Relaxed structures from a DFT study of S at the Σ9 (111)/(-1-15)[1-10] asymmetric tilt grain boundary in fcc Cu

They can include metastable forms and reference structures, such as a clean host or a free molecule. Learned potentials proposed many of the starting structures, and made any amorphous part.

A periodic cell (Cu215S), relaxed in r2SCAN with the first 36 atoms held:
216
Lattice="7.5851 0 0 0 13.1378 0 0 6.1468 25.0538" pbc="T T T"
Cu 1.896 10.55 0.314
Cu 4.425 10.55 0.314
Cu 6.953 10.55 0.314
Cu 0.632 3.901 0.611
Cu 3.16 3.901 0.611
Cu 5.689 3.901 0.611
Cu 0.632 8.397 0.719
Cu 3.16 8.397 0.719
Cu 5.689 8.397 0.719
Cu 0.632 12.744 0.746
Cu 3.16 12.744 0.746
Cu 5.689 12.744 0.746
Cu 1.896 1.789 0.836
Cu 4.425 1.789 0.836
Cu 6.953 1.789 0.836
Cu 1.896 6.117 0.781
Cu 4.425 6.117 0.781
Cu 6.953 6.117 0.781
Cu 0.632 15.671 23.063
Cu 3.16 15.671 23.063
Cu 5.689 15.671 23.063
Cu 1.896 9.427 23.231
Cu 4.425 9.427 23.231
Cu 6.953 9.427 23.231
Cu 0.632 18.055 23.549
Cu 3.16 18.055 23.549
Cu 5.689 18.055 23.549
Cu 0.632 11.553 23.761
Cu 3.16 11.553 23.761
Cu 5.689 11.553 23.761
Cu 0.632 7.413 23.896
Cu 3.16 7.413 23.896
Cu 5.689 7.413 23.896
Cu 1.896 13.727 23.872
Cu 4.425 13.727 23.872
Cu 6.953 13.727 23.872
Cu 0.635 9.897 2.623
Cu 3.164 9.897 2.622
Cu 5.691 9.898 2.622
Cu 1.899 12.028 2.741
Cu 4.428 12.028 2.741
Cu 6.956 12.028 2.741
Cu 0.634 1.079 2.834
Cu 3.166 1.08 2.835
Cu 5.692 1.081 2.835
Cu 1.902 3.294 2.786
Cu 4.431 3.293 2.788
Cu 6.957 3.293 2.788
Cu 0.636 5.444 2.807
Cu 3.164 5.444 2.807
Cu 5.693 5.444 2.807
Cu 1.9 7.665 2.76
Cu 4.428 7.665 2.762
Cu 6.957 7.665 2.762
Cu 1.905 9.148 4.744
Cu 4.434 9.149 4.746
Cu 6.962 9.149 4.746
Cu 0.641 6.937 4.818
Cu 3.169 6.938 4.819
Cu 5.697 6.937 4.819
Cu 0.641 11.315 4.78
Cu 3.169 11.314 4.78
Cu 5.696 11.314 4.783
Cu 1.905 13.502 4.84
Cu 4.435 13.501 4.846
Cu 6.959 13.501 4.845
Cu 0.642 2.561 4.861
Cu 3.169 2.562 4.861
Cu 5.698 2.561 4.865
Cu 1.904 4.737 4.88
Cu 4.434 4.737 4.88
Cu 6.962 4.737 4.881
Cu 0.642 8.414 6.83
Cu 3.171 8.414 6.831
Cu 5.699 8.412 6.83
Cu 1.905 10.59 6.841
Cu 4.433 10.589 6.843
Cu 6.962 10.589 6.844
Cu 1.908 1.834 6.921
Cu 4.434 1.835 6.918
Cu 6.966 1.835 6.918
Cu 1.905 6.209 6.889
Cu 4.434 6.213 6.893
Cu 6.962 6.213 6.894
Cu 0.643 12.784 6.858
Cu 3.171 12.783 6.858
Cu 5.7 12.781 6.869
Cu 0.641 4 6.963
Cu 3.17 4 6.963
Cu 5.698 4.001 6.965
Cu 0.645 5.483 8.949
Cu 3.175 5.483 8.948
Cu 1.912 7.695 8.893
Cu 4.441 7.708 8.907
Cu 6.968 7.708 8.907
Cu 0.646 9.863 8.922
Cu 3.176 9.864 8.921
Cu 5.703 9.855 8.916
Cu 1.914 12.075 8.873
Cu 4.434 12.071 8.88
Cu 6.976 12.073 8.88
Cu 5.706 14.263 8.947
Cu 5.702 5.487 8.95
Cu 0.645 14.259 8.957
Cu 3.181 14.259 8.956
Cu 1.911 3.253 9.086
Cu 4.439 3.251 9.088
Cu 6.968 3.252 9.088
Cu 0.646 7.015 10.935
Cu 3.186 7.015 10.935
Cu 5.708 7.03 10.935
Cu 0.661 11.364 10.878
Cu 3.174 11.365 10.879
Cu 5.71 11.361 10.857
Cu 1.916 13.581 10.937
Cu 4.438 4.75 10.992
Cu 1.911 4.75 10.991
Cu 6.969 4.751 10.993
Cu 1.917 9.175 11.014
Cu 4.455 13.565 10.953
Cu 6.962 13.564 10.955
Cu 4.446 9.244 11.104
Cu 6.975 9.242 11.103
Cu 0.645 15.741 11.414
Cu 3.179 15.741 11.416
Cu 5.704 15.755 11.411
Cu 0.645 5.558 12.898
Cu 3.17 5.556 12.897
Cu 5.7 5.572 12.893
S 1.911 11.734 12.904
Cu 4.489 11.875 12.857
Cu 6.93 11.876 12.858
Cu 1.91 7.746 13.002
Cu 4.431 7.742 13.014
Cu 6.973 7.743 13.015
Cu 1.913 14.405 13.213
Cu 4.454 14.39 13.219
Cu 6.959 14.388 13.22
Cu 0.629 9.859 13.576
Cu 3.193 9.859 13.571
Cu 5.704 9.851 13.578
Cu 1.908 3.624 13.735
Cu 4.441 3.627 13.728
Cu 6.96 3.627 13.727
Cu 0.659 12.737 14.706
Cu 3.17 12.738 14.704
Cu 5.707 12.753 14.724
Cu 1.905 6.116 14.873
Cu 4.436 6.115 14.874
Cu 6.96 6.115 14.875
Cu 1.913 8.521 15.333
Cu 4.434 8.516 15.331
Cu 6.975 8.516 15.332
Cu 0.645 15.13 15.268
Cu 3.178 15.132 15.267
Cu 5.704 15.143 15.275
Cu 4.439 10.906 15.789
Cu 6.971 10.907 15.788
Cu 0.64 4.333 15.949
Cu 3.171 4.333 15.948
Cu 5.699 4.333 15.95
Cu 1.911 10.899 15.896
Cu 1.912 13.422 16.717
Cu 4.431 13.427 16.705
Cu 6.977 13.425 16.706
Cu 0.644 6.88 16.837
Cu 3.17 6.88 16.836
Cu 5.7 6.889 16.833
Cu 0.638 9.274 17.377
Cu 3.179 9.273 17.377
Cu 5.7 9.284 17.367
Cu 1.907 15.825 17.358
Cu 4.433 15.829 17.362
Cu 6.965 15.827 17.363
Cu 0.633 11.661 17.93
Cu 3.179 11.661 17.93
Cu 5.699 11.66 17.915
Cu 1.903 5.11 18.014
Cu 4.433 5.115 18.013
Cu 6.958 5.114 18.013
Cu 0.643 14.161 18.764
Cu 3.17 14.161 18.765
Cu 5.7 14.154 18.751
Cu 1.906 7.616 18.887
Cu 4.435 7.616 18.886
Cu 6.961 7.617 18.886
Cu 1.903 9.992 19.436
Cu 4.431 9.991 19.435
Cu 6.958 9.992 19.435
Cu 0.638 16.581 19.411
Cu 3.167 16.58 19.412
Cu 5.696 16.578 19.412
Cu 1.903 12.397 19.953
Cu 4.432 12.396 19.954
Cu 6.958 12.397 19.954
Cu 0.635 5.837 20.057
Cu 3.164 5.836 20.058
Cu 5.692 5.835 20.058
Cu 1.905 14.949 20.832
Cu 4.435 14.945 20.827
Cu 6.959 14.946 20.83
Cu 0.637 8.38 21.023
Cu 3.165 8.38 21.024
Cu 5.693 8.38 21.021
Cu 0.632 10.77 21.46
Cu 3.161 10.769 21.461
Cu 5.689 10.769 21.459
Cu 1.896 17.276 21.504
Cu 4.424 17.274 21.504
Cu 6.954 17.276 21.504
Cu 0.639 13.172 21.902
Cu 3.166 13.171 21.901
Cu 5.695 13.17 21.903
Cu 1.896 6.527 22.046
Cu 4.425 6.527 22.047
Cu 6.953 6.528 22.046

A periodic cell (Cu215S), relaxed in r2SCAN with the first 36 atoms held:
216
Lattice="7.5851 0 0 0 13.1378 0 0 6.1468 25.0538" pbc="T T T"
Cu 1.896 10.55 0.314
Cu 4.425 10.55 0.314
Cu 6.953 10.55 0.314
Cu 0.632 3.901 0.611
Cu 3.16 3.901 0.611
Cu 5.689 3.901 0.611
Cu 0.632 8.397 0.719
Cu 3.16 8.397 0.719
Cu 5.689 8.397 0.719
Cu 0.632 12.744 0.746
Cu 3.16 12.744 0.746
Cu 5.689 12.744 0.746
Cu 1.896 1.789 0.836
Cu 4.425 1.789 0.836
Cu 6.953 1.789 0.836
Cu 1.896 6.117 0.781
Cu 4.425 6.117 0.781
Cu 6.953 6.117 0.781
Cu 0.632 15.671 23.063
Cu 3.16 15.671 23.063
Cu 5.689 15.671 23.063
Cu 1.896 9.427 23.231
Cu 4.425 9.427 23.231
Cu 6.953 9.427 23.231
Cu 0.632 18.055 23.549
Cu 3.16 18.055 23.549
Cu 5.689 18.055 23.549
Cu 0.632 11.553 23.761
Cu 3.16 11.553 23.761
Cu 5.689 11.553 23.761
Cu 0.632 7.413 23.896
Cu 3.16 7.413 23.896
Cu 5.689 7.413 23.896
Cu 1.896 13.727 23.872
Cu 4.425 13.727 23.872
Cu 6.953 13.727 23.872
Cu 0.635 9.91 2.619
Cu 3.163 9.91 2.618
Cu 5.692 9.912 2.615
Cu 1.899 12.042 2.748
Cu 4.427 12.04 2.745
Cu 6.957 12.04 2.744
Cu 0.636 1.091 2.836
Cu 3.163 1.09 2.836
Cu 5.691 1.09 2.834
Cu 1.901 3.302 2.787
Cu 4.428 3.301 2.785
Cu 6.959 3.301 2.786
Cu 0.637 5.452 2.805
Cu 3.164 5.454 2.805
Cu 5.692 5.451 2.806
Cu 1.899 7.675 2.758
Cu 4.429 7.674 2.761
Cu 6.955 7.674 2.759
Cu 1.905 9.167 4.74
Cu 4.436 9.167 4.738
Cu 6.96 9.167 4.74
Cu 0.641 6.954 4.814
Cu 3.168 6.955 4.814
Cu 5.698 6.952 4.816
Cu 0.64 11.331 4.786
Cu 3.168 11.33 4.786
Cu 5.697 11.331 4.784
Cu 1.904 13.523 4.849
Cu 4.432 13.519 4.843
Cu 6.961 13.518 4.842
Cu 0.642 2.579 4.868
Cu 3.168 2.578 4.868
Cu 5.697 2.577 4.859
Cu 1.905 4.754 4.88
Cu 4.43 4.753 4.873
Cu 6.964 4.754 4.873
Cu 0.644 8.442 6.823
Cu 3.174 8.443 6.823
Cu 5.703 8.438 6.826
Cu 4.437 10.609 6.847
Cu 6.963 10.61 6.848
Cu 1.909 1.861 6.936
Cu 4.439 1.851 6.922
Cu 6.965 1.851 6.921
Cu 5.7 4.024 6.937
Cu 1.909 6.243 6.891
Cu 4.436 6.24 6.883
Cu 6.968 6.239 6.884
Cu 1.907 10.609 6.851
Cu 0.645 12.807 6.86
Cu 3.172 12.807 6.859
Cu 5.701 12.805 6.857
Cu 0.642 4.032 6.966
Cu 3.176 4.032 6.965
Cu 0.65 5.544 8.947
Cu 3.182 5.543 8.942
Cu 5.707 5.513 8.924
Cu 4.444 7.739 8.897
Cu 6.969 7.736 8.899
Cu 1.914 7.756 8.898
Cu 0.644 9.887 8.936
Cu 3.179 9.886 8.934
Cu 5.705 9.877 8.937
Cu 1.913 12.1 8.87
Cu 4.44 12.096 8.863
Cu 6.97 12.097 8.863
Cu 4.461 3.264 9.05
Cu 6.949 3.264 9.048
Cu 0.648 14.283 8.978
Cu 3.178 14.283 8.978
Cu 5.705 14.267 8.969
Cu 1.916 3.283 9.055
Cu 4.472 4.78 10.947
Cu 6.941 4.778 10.95
Cu 5.708 7.064 10.933
Cu 0.634 7.156 10.93
Cu 3.196 7.16 10.926
Cu 0.649 11.406 10.86
Cu 3.18 11.404 10.86
Cu 5.706 11.42 10.854
Cu 1.913 13.565 10.985
Cu 4.439 13.573 10.979
Cu 6.972 13.573 10.979
S 1.889 4.54 11.056
Cu 1.916 9.317 11.154
Cu 4.461 9.316 11.162
Cu 6.959 9.318 11.164
Cu 3.203 15.716 11.45
Cu 5.7 15.758 11.427
Cu 0.616 15.712 11.454
Cu 0.648 5.554 12.836
Cu 3.16 5.551 12.827
Cu 5.698 5.546 12.876
Cu 1.912 11.86 12.862
Cu 4.444 11.858 12.863
Cu 6.965 11.858 12.863
Cu 4.431 7.733 13.017
Cu 6.968 7.733 13.019
Cu 1.909 7.755 13.02
Cu 4.439 14.365 13.245
Cu 6.972 14.364 13.245
Cu 1.913 14.372 13.261
Cu 0.645 9.874 13.613
Cu 3.176 9.874 13.61
Cu 5.704 9.851 13.588
Cu 4.432 3.618 13.757
Cu 6.966 3.618 13.76
Cu 1.907 3.625 13.885
Cu 0.647 12.721 14.73
Cu 3.175 12.721 14.73
Cu 5.704 12.731 14.726
Cu 1.905 6.085 14.848
Cu 4.415 6.08 14.839
Cu 6.975 6.08 14.842
Cu 1.91 8.485 15.339
Cu 4.439 8.483 15.332
Cu 6.966 8.483 15.334
Cu 0.636 15.117 15.303
Cu 3.181 15.117 15.303
Cu 5.7 15.126 15.292
Cu 1.907 10.88 15.784
Cu 4.438 10.881 15.779
Cu 6.959 10.88 15.779
Cu 0.633 4.329 15.99
Cu 3.173 4.33 15.99
Cu 5.695 4.329 15.97
Cu 1.907 13.415 16.727
Cu 4.437 13.416 16.726
Cu 6.963 13.416 16.727
Cu 0.642 6.859 16.826
Cu 3.168 6.859 16.826
Cu 5.698 6.851 16.809
Cu 0.638 9.262 17.361
Cu 3.171 9.261 17.362
Cu 5.697 9.256 17.363
Cu 1.903 15.816 17.385
Cu 4.434 15.816 17.383
Cu 6.958 15.817 17.383
Cu 0.636 11.639 17.907
Cu 3.166 11.638 17.907
Cu 5.693 11.636 17.905
Cu 1.901 5.108 18.034
Cu 4.431 5.108 18.033
Cu 6.957 5.108 18.032
Cu 0.639 14.147 18.774
Cu 3.168 14.146 18.774
Cu 5.695 14.146 18.775
Cu 1.904 7.608 18.878
Cu 4.435 7.602 18.871
Cu 6.958 7.603 18.873
Cu 1.898 9.98 19.425
Cu 4.426 9.978 19.425
Cu 6.955 9.979 19.425
Cu 0.635 16.574 19.427
Cu 3.166 16.573 19.426
Cu 5.693 16.573 19.427
Cu 1.898 12.379 19.946
Cu 4.426 12.378 19.948
Cu 6.955 12.379 19.947
Cu 0.635 5.837 20.067
Cu 3.163 5.835 20.067
Cu 5.691 5.835 20.067
Cu 1.902 14.94 20.838
Cu 4.43 14.94 20.839
Cu 6.958 14.94 20.838
Cu 0.634 8.373 21.015
Cu 3.167 8.373 21.014
Cu 5.693 8.373 21.015
Cu 0.627 10.759 21.456
Cu 3.154 10.759 21.456
Cu 5.683 10.759 21.456
Cu 1.897 17.275 21.51
Cu 4.425 17.274 21.512
Cu 6.954 17.274 21.512
Cu 0.636 13.159 21.9
Cu 3.165 13.16 21.9
Cu 5.693 13.159 21.899
Cu 4.425 6.527 22.05
Cu 6.953 6.528 22.05
Cu 1.897 6.53 22.05

A periodic cell (Cu215S), relaxed in r2SCAN with the first 36 atoms held:
216
Lattice="7.5851 0 0 0 13.1378 0 0 6.1468 25.0538" pbc="T T T"
Cu 1.896 10.55 0.314
Cu 4.425 10.55 0.314
Cu 6.953 10.55 0.314
Cu 0.632 3.901 0.611
Cu 3.16 3.901 0.611
Cu 5.689 3.901 0.611
Cu 0.632 8.397 0.719
Cu 3.16 8.397 0.719
Cu 5.689 8.397 0.719
Cu 0.632 12.744 0.746
Cu 3.16 12.744 0.746
Cu 5.689 12.744 0.746
Cu 1.896 1.789 0.836
Cu 4.425 1.789 0.836
Cu 6.953 1.789 0.836
Cu 1.896 6.117 0.781
Cu 4.425 6.117 0.781
Cu 6.953 6.117 0.781
Cu 0.632 15.671 23.063
Cu 3.16 15.671 23.063
Cu 5.689 15.671 23.063
Cu 1.896 9.427 23.231
Cu 4.425 9.427 23.231
Cu 6.953 9.427 23.231
Cu 0.632 18.055 23.549
Cu 3.16 18.055 23.549
Cu 5.689 18.055 23.549
Cu 0.632 11.553 23.761
Cu 3.16 11.553 23.761
Cu 5.689 11.553 23.761
Cu 0.632 7.413 23.896
Cu 3.16 7.413 23.896
Cu 5.689 7.413 23.896
Cu 1.896 13.727 23.872
Cu 4.425 13.727 23.872
Cu 6.953 13.727 23.872
Cu 0.634 9.891 2.626
Cu 3.164 9.891 2.626
Cu 5.692 9.891 2.626
Cu 1.899 12.022 2.738
Cu 4.428 12.023 2.739
Cu 6.955 12.023 2.739
Cu 0.635 1.076 2.833
Cu 3.164 1.077 2.833
Cu 5.691 1.077 2.834
Cu 1.901 3.288 2.792
Cu 4.429 3.288 2.79
Cu 6.958 3.288 2.791
Cu 0.635 5.436 2.81
Cu 3.165 5.436 2.809
Cu 5.692 5.435 2.811
Cu 1.899 7.656 2.765
Cu 4.428 7.657 2.764
Cu 6.956 7.656 2.764
Cu 1.905 9.134 4.747
Cu 6.961 9.134 4.75
Cu 0.639 6.922 4.827
Cu 3.17 6.922 4.827
Cu 5.697 6.922 4.827
Cu 4.433 9.134 4.751
Cu 0.639 11.305 4.778
Cu 3.168 11.305 4.778
Cu 5.696 11.304 4.778
Cu 1.904 13.494 4.838
Cu 4.432 13.495 4.84
Cu 6.96 13.495 4.84
Cu 0.64 2.553 4.868
Cu 3.17 2.553 4.867
Cu 5.697 2.554 4.869
Cu 1.904 4.726 4.889
Cu 4.432 4.726 4.891
Cu 6.96 4.726 4.891
Cu 0.642 8.391 6.836
Cu 3.169 8.391 6.838
Cu 5.697 8.391 6.84
Cu 1.905 10.571 6.835
Cu 4.433 10.572 6.837
Cu 6.962 10.572 6.837
Cu 1.906 1.823 6.923
Cu 4.434 1.826 6.925
Cu 6.963 1.825 6.924
Cu 1.904 6.194 6.909
Cu 4.434 6.192 6.915
Cu 6.959 6.193 6.914
Cu 0.641 12.774 6.853
Cu 3.17 12.774 6.853
Cu 5.699 12.774 6.852
Cu 0.641 3.987 6.977
Cu 3.168 3.987 6.977
Cu 5.696 3.987 6.982
Cu 1.91 7.679 8.927
Cu 4.437 7.681 8.924
Cu 6.97 7.681 8.922
Cu 0.645 9.83 8.912
Cu 3.172 9.83 8.912
Cu 5.702 9.834 8.913
Cu 1.91 12.049 8.852
Cu 4.439 12.052 8.857
Cu 6.966 12.052 8.857
Cu 0.645 5.462 8.98
Cu 3.17 5.461 8.98
Cu 5.699 5.458 8.989
Cu 0.645 14.245 8.958
Cu 3.175 14.245 8.957
Cu 5.702 14.246 8.955
Cu 1.907 3.24 9.097
Cu 4.434 3.24 9.105
Cu 6.964 3.24 9.105
Cu 0.649 11.332 10.846
Cu 3.18 11.331 10.846
Cu 5.707 11.337 10.853
Cu 1.915 13.496 10.933
Cu 4.444 13.51 10.945
Cu 6.97 13.51 10.944
Cu 1.913 4.719 11.045
Cu 4.43 4.727 11.048
Cu 6.979 4.725 11.049
Cu 0.649 7.005 10.966
Cu 3.183 7.005 10.967
Cu 5.709 7.012 10.95
Cu 1.916 9.226 11.102
Cu 4.447 9.23 11.097
Cu 6.972 9.229 11.096
Cu 0.645 15.68 11.359
Cu 3.176 15.681 11.357
Cu 5.702 15.696 11.373
Cu 1.911 11.817 12.839
Cu 4.432 11.851 12.837
Cu 6.974 11.851 12.838
Cu 5.698 5.58 12.929
Cu 0.644 5.569 12.961
Cu 3.166 5.569 12.961
Cu 1.906 7.768 13.014
Cu 4.449 7.769 13.023
Cu 6.948 7.768 13.023
Cu 1.907 14.264 13.187
Cu 4.437 14.338 13.197
Cu 6.963 14.335 13.196
Cu 1.902 3.476 13.488
Cu 4.438 3.586 13.645
Cu 6.952 3.582 13.637
Cu 0.639 9.867 13.618
Cu 3.178 9.869 13.617
Cu 5.701 9.89 13.591
Cu 0.645 12.717 14.704
Cu 3.172 12.716 14.703
Cu 5.701 12.725 14.695
S 1.905 6.152 14.944
Cu 4.479 6.157 14.912
Cu 6.918 6.157 14.912
Cu 0.65 15.133 15.217
Cu 3.162 15.134 15.217
Cu 5.701 15.123 15.231
Cu 1.913 8.511 15.358
Cu 4.464 8.554 15.358
Cu 6.948 8.551 15.357
Cu 1.906 10.89 15.787
Cu 4.437 10.923 15.804
Cu 6.959 10.921 15.805
Cu 0.641 4.334 15.863
Cu 3.164 4.336 15.866
Cu 5.695 4.312 15.902
Cu 1.906 13.433 16.689
Cu 4.434 13.44 16.688
Cu 6.965 13.441 16.689
Cu 0.631 6.905 16.889
Cu 3.189 6.909 16.893
Cu 5.701 6.912 16.881
Cu 1.903 15.843 17.319
Cu 4.42 15.839 17.318
Cu 6.972 15.84 17.319
Cu 0.641 9.299 17.384
Cu 3.175 9.302 17.384
Cu 5.7 9.306 17.397
Cu 0.64 11.678 17.915
Cu 3.166 11.679 17.913
Cu 5.696 11.681 17.915
Cu 1.905 5.092 18.036
Cu 4.431 5.102 17.99
Cu 6.965 5.103 17.989
Cu 0.642 14.169 18.739
Cu 3.165 14.168 18.738
Cu 5.697 14.176 18.731
Cu 1.907 7.631 18.916
Cu 4.434 7.636 18.917
Cu 6.966 7.634 18.915
Cu 1.9 10.011 19.44
Cu 4.427 10.016 19.444
Cu 6.959 10.014 19.444
Cu 0.634 16.573 19.402
Cu 3.171 16.573 19.402
Cu 5.695 16.579 19.392
Cu 4.43 12.418 19.948
Cu 6.956 12.417 19.948
Cu 5.694 5.828 20.046
Cu 1.9 12.412 19.951
Cu 0.632 5.832 20.051
Cu 3.17 5.832 20.05
Cu 1.903 14.947 20.82
Cu 4.433 14.945 20.817
Cu 6.957 14.946 20.818
Cu 0.639 8.395 21.043
Cu 3.166 8.395 21.044
Cu 5.695 8.391 21.035
Cu 0.626 10.784 21.461
Cu 3.155 10.784 21.461
Cu 5.683 10.782 21.462
Cu 1.898 17.275 21.5
Cu 4.426 17.272 21.499
Cu 6.954 17.272 21.5
Cu 0.637 13.18 21.903
Cu 3.166 13.179 21.903
Cu 5.694 13.177 21.904
Cu 1.898 6.527 22.038
Cu 4.427 6.525 22.04
Cu 6.954 6.526 22.041

A periodic cell (Cu215S), relaxed in r2SCAN with the first 36 atoms held:
216
Lattice="7.5851 0 0 0 13.1378 0 0 6.1468 25.0538" pbc="T T T"
Cu 1.896 10.55 0.314
Cu 4.425 10.55 0.314
Cu 6.953 10.55 0.314
Cu 0.632 3.901 0.611
Cu 3.16 3.901 0.611
Cu 5.689 3.901 0.611
Cu 0.632 8.397 0.719
Cu 3.16 8.397 0.719
Cu 5.689 8.397 0.719
Cu 0.632 12.744 0.746
Cu 3.16 12.744 0.746
Cu 5.689 12.744 0.746
Cu 1.896 1.789 0.836
Cu 4.425 1.789 0.836
Cu 6.953 1.789 0.836
Cu 1.896 6.117 0.781
Cu 4.425 6.117 0.781
Cu 6.953 6.117 0.781
Cu 0.632 15.671 23.063
Cu 3.16 15.671 23.063
Cu 5.689 15.671 23.063
Cu 1.896 9.427 23.231
Cu 4.425 9.427 23.231
Cu 6.953 9.427 23.231
Cu 0.632 18.055 23.549
Cu 3.16 18.055 23.549
Cu 5.689 18.055 23.549
Cu 0.632 11.553 23.761
Cu 3.16 11.553 23.761
Cu 5.689 11.553 23.761
Cu 0.632 7.413 23.896
Cu 3.16 7.413 23.896
Cu 5.689 7.413 23.896
Cu 1.896 13.727 23.872
Cu 4.425 13.727 23.872
Cu 6.953 13.727 23.872
Cu 0.637 9.903 2.621
Cu 3.165 9.903 2.62
Cu 5.693 9.904 2.621
Cu 1.899 12.033 2.743
Cu 4.427 12.033 2.744
Cu 6.956 12.033 2.744
Cu 0.635 1.083 2.835
Cu 3.164 1.085 2.835
Cu 5.692 1.083 2.835
Cu 1.902 3.296 2.786
Cu 4.431 3.296 2.787
Cu 6.958 3.296 2.787
Cu 0.635 5.447 2.804
Cu 3.166 5.447 2.804
Cu 5.693 5.448 2.804
Cu 1.901 7.671 2.762
Cu 4.429 7.67 2.76
Cu 6.957 7.67 2.76
Cu 1.906 9.159 4.748
Cu 4.434 9.158 4.744
Cu 6.963 9.157 4.743
Cu 0.641 6.946 4.814
Cu 3.169 6.946 4.814
Cu 5.699 6.947 4.815
Cu 0.641 11.322 4.785
Cu 3.168 11.321 4.785
Cu 5.696 11.322 4.785
Cu 1.905 13.509 4.846
Cu 4.432 13.507 4.844
Cu 6.962 13.508 4.845
Cu 0.643 2.568 4.862
Cu 3.17 2.568 4.863
Cu 5.698 2.567 4.865
Cu 1.904 4.746 4.873
Cu 4.435 4.745 4.876
Cu 6.959 4.745 4.875
Cu 0.643 8.424 6.829
Cu 3.17 8.425 6.829
Cu 5.699 8.424 6.83
Cu 4.434 10.597 6.845
Cu 6.963 10.596 6.845
Cu 1.908 1.842 6.927
Cu 4.432 1.842 6.922
Cu 6.968 1.842 6.921
Cu 1.906 6.227 6.886
Cu 4.435 6.227 6.884
Cu 6.962 6.227 6.886
Cu 1.906 10.603 6.855
Cu 0.644 12.795 6.867
Cu 3.171 12.795 6.867
Cu 5.699 12.794 6.861
Cu 0.641 4.015 6.951
Cu 3.171 4.015 6.951
Cu 5.699 4.01 6.96
Cu 0.645 5.506 8.936
Cu 3.177 5.508 8.936
Cu 5.703 5.504 8.937
Cu 1.912 7.721 8.905
Cu 4.441 7.721 8.904
Cu 6.969 7.721 8.905
Cu 0.648 9.866 8.928
Cu 3.176 9.866 8.928
Cu 5.704 9.862 8.925
Cu 1.913 12.091 8.889
Cu 4.442 12.077 8.868
Cu 6.968 12.076 8.868
Cu 0.651 14.271 8.985
Cu 3.175 14.271 8.983
Cu 5.705 14.271 8.952
Cu 1.912 3.276 9.055
Cu 4.442 3.269 9.069
Cu 6.968 3.269 9.069
Cu 5.706 7.045 10.928
Cu 0.65 7.052 10.932
Cu 3.178 7.051 10.932
Cu 0.65 11.372 10.872
Cu 3.182 11.372 10.872
Cu 5.707 11.359 10.865
Cu 1.912 4.78 10.968
Cu 4.441 4.77 10.976
Cu 6.966 4.77 10.975
Cu 1.918 13.541 11.011
Cu 4.466 13.534 10.953
Cu 6.946 13.532 10.952
Cu 1.916 9.262 11.117
Cu 4.445 9.258 11.121
Cu 6.971 9.258 11.12
Cu 0.618 15.761 11.273
Cu 3.21 15.758 11.273
Cu 5.705 15.746 11.407
Cu 0.643 5.565 12.88
Cu 3.175 5.564 12.88
Cu 5.701 5.578 12.877
Cu 1.915 11.798 12.885
Cu 4.449 11.845 12.866
Cu 6.965 11.837 12.866
Cu 1.911 7.74 13.015
Cu 4.435 7.736 13.016
Cu 6.972 7.739 13.017
S 1.877 14.629 13.1
Cu 4.462 14.372 13.214
Cu 6.962 14.371 13.216
Cu 5.704 9.839 13.58
Cu 0.642 9.853 13.602
Cu 3.185 9.851 13.596
Cu 4.462 3.649 13.753
Cu 6.941 3.647 13.751
Cu 1.911 3.68 13.8
Cu 0.639 12.711 14.735
Cu 3.186 12.713 14.734
Cu 5.705 12.746 14.715
Cu 1.907 6.085 14.868
Cu 4.436 6.096 14.87
Cu 6.963 6.097 14.869
Cu 1.915 8.48 15.336
Cu 4.442 8.486 15.338
Cu 6.973 8.488 15.339
Cu 0.625 15.123 15.296
Cu 3.193 15.122 15.29
Cu 5.702 15.137 15.274
Cu 1.908 10.881 15.766
Cu 4.443 10.881 15.77
Cu 6.957 10.883 15.769
Cu 0.636 4.329 15.977
Cu 3.177 4.328 15.975
Cu 5.7 4.331 15.975
Cu 1.909 13.415 16.728
Cu 4.435 13.427 16.721
Cu 6.966 13.427 16.722
Cu 0.647 6.865 16.838
Cu 3.172 6.865 16.837
Cu 5.703 6.867 16.836
Cu 0.645 9.271 17.361
Cu 3.172 9.269 17.361
Cu 5.702 9.27 17.364
Cu 1.907 15.814 17.367
Cu 4.435 15.82 17.374
Cu 6.962 15.819 17.374
Cu 0.637 11.642 17.907
Cu 3.169 11.642 17.907
Cu 5.694 11.649 17.902
Cu 1.904 5.105 18.029
Cu 4.433 5.11 18.031
Cu 6.961 5.11 18.033
Cu 3.17 14.15 18.778
Cu 5.698 14.149 18.771
Cu 0.641 14.15 18.777
Cu 1.907 7.612 18.883
Cu 4.435 7.611 18.883
Cu 6.965 7.611 18.883
Cu 1.901 9.984 19.428
Cu 4.43 9.983 19.428
Cu 6.956 9.983 19.428
Cu 0.638 16.573 19.42
Cu 3.166 16.573 19.42
Cu 5.696 16.573 19.418
Cu 1.901 12.382 19.945
Cu 4.428 12.381 19.946
Cu 6.957 12.382 19.946
Cu 0.637 5.835 20.064
Cu 3.165 5.835 20.065
Cu 5.693 5.836 20.067
Cu 1.904 14.943 20.84
Cu 4.433 14.942 20.841
Cu 6.959 14.942 20.841
Cu 0.636 8.376 21.021
Cu 3.166 8.374 21.019
Cu 5.694 8.373 21.021
Cu 0.63 10.763 21.456
Cu 3.159 10.762 21.457
Cu 5.687 10.763 21.456
Cu 1.898 17.275 21.509
Cu 4.428 17.275 21.506
Cu 6.955 17.275 21.508
Cu 0.638 13.161 21.899
Cu 3.165 13.16 21.899
Cu 5.694 13.16 21.898
Cu 1.896 6.526 22.049
Cu 6.955 6.526 22.05
Cu 4.424 6.526 22.05
